Relaxed crystal structures

HfB (Cmcm), relaxed in r2SCAN:
{"group": "Cmcm", "cell": {"a": 3.506, "b": 9.136, "c": 3.223}, "sites": [["Hf", "4c", 0, 0.1424, 0.25], ["B", "4c", 0, 0.4438, 0.25]]}

TaAl (Cmmm), relaxed in r2SCAN:
{"group": "Cmmm", "cell": {"a": 3.799, "b": 4.153, "c": 4.195}, "sites": [["Ta", "2a", 0, 0, 0], ["Al", "2c", 0.5, 0, 0.5]]}

TaGe (P213), relaxed in r2SCAN:
{"group": "P2_13", "cell": {"a": 5.109}, "sites": [["Ta", "4a", 0.1108, 0.1108, 0.1108], ["Ge", "4a", 0.4032, 0.4032, 0.4032]]}

TaGe (Pnma), relaxed in r2SCAN:
{"group": "Pnma", "cell": {"a": 6.135, "b": 4.324, "c": 4.998}, "sites": [["Ta", "4c", 0.1836, 0.25, 0.1566], ["Ge", "4c", 0.0456, 0.25, 0.6622]]}
